Relaxed structures: P213 CoSi(110) on P21/c As2Se3(010)

2 cells of CoSi(110) on 1 of As2Se3(010), with [001] along [100]; the film is strained by −1.3% and −2.3% in the plane and +1.6% along its normal. The learned potential PET-MAD placed the film on the substrate, for up to three pairs of terminations. DFT then relaxed up to 6 Å on each side of the interface, with the rest of the substrate held and the rest of the film rigid, and the same atoms of each slab alone.

The strained slab of P213 CoSi(110) alone (32 Co and 32 Si atoms), relaxed in r2SCAN+rVV10:
64
Lattice="4.3063 0 0 -0.1093 12.1222 0 0 0 25.6" pbc="T T F"
Si 1.351 2.44 6.764
Si 1.297 8.502 6.764
Si 0.463 0.042 7.289
Si 0.408 6.103 7.289
Co 3.52 1.901 7.375
Co 3.466 7.962 7.375
Co 2.517 5.65 8.004
Co 2.462 11.711 8.004
Co 0.428 4.034 8.185
Co 0.373 10.095 8.185
Si 2.636 3.539 8.752
Si 2.581 9.6 8.752
Co 1.343 1.682 8.931
Co 1.288 7.743 8.931
Si 3.462 1.039 9.472
Si 3.407 7.1 9.472
Si 1.263 5.556 9.84
Si 1.208 11.617 9.84
Si 0.466 3.122 10.422
Si 0.411 9.183 10.422
Co 3.464 4.938 10.457
Co 3.41 10.999 10.457
Co 2.571 2.557 11.095
Co 2.516 8.618 11.095
Co 0.452 1.022 11.364
Co 0.397 7.083 11.364
Si 2.654 0.471 12.007
Co 1.312 4.699 11.992
Si 2.599 6.532 12.007
Co 1.257 10.76 11.992
Si 3.43 4.066 12.611
Si 3.376 10.127 12.611
Si 1.293 2.546 12.999
Si 1.239 8.608 12.999
Si 0.502 0.086 13.572
Co 3.492 1.912 13.58
Si 0.447 6.147 13.572
Co 3.437 7.973 13.58
Co 2.555 5.587 14.217
Co 2.5 11.648 14.217
Co 0.413 4.057 14.472
Co 0.358 10.118 14.472
Co 1.338 1.674 15.119
Co 1.284 7.735 15.119
Si 2.62 3.488 15.15
Si 2.566 9.549 15.15
Si 3.452 1.061 15.735
Si 3.397 7.122 15.735
Si 1.267 5.572 16.1
Si 1.212 11.633 16.1
Co 3.466 4.933 16.623
Co 3.411 10.994 16.623
Si 0.48 3.083 16.83
Si 0.425 9.144 16.83
Co 2.595 2.576 17.357
Co 2.54 8.637 17.357
Co 0.426 0.97 17.547
Co 0.372 7.031 17.547
Si 2.622 0.507 18.242
Co 1.337 4.712 18.194
Si 2.567 6.568 18.242
Co 1.283 10.774 18.194
Si 3.475 4.183 18.777
Si 3.421 10.244 18.777
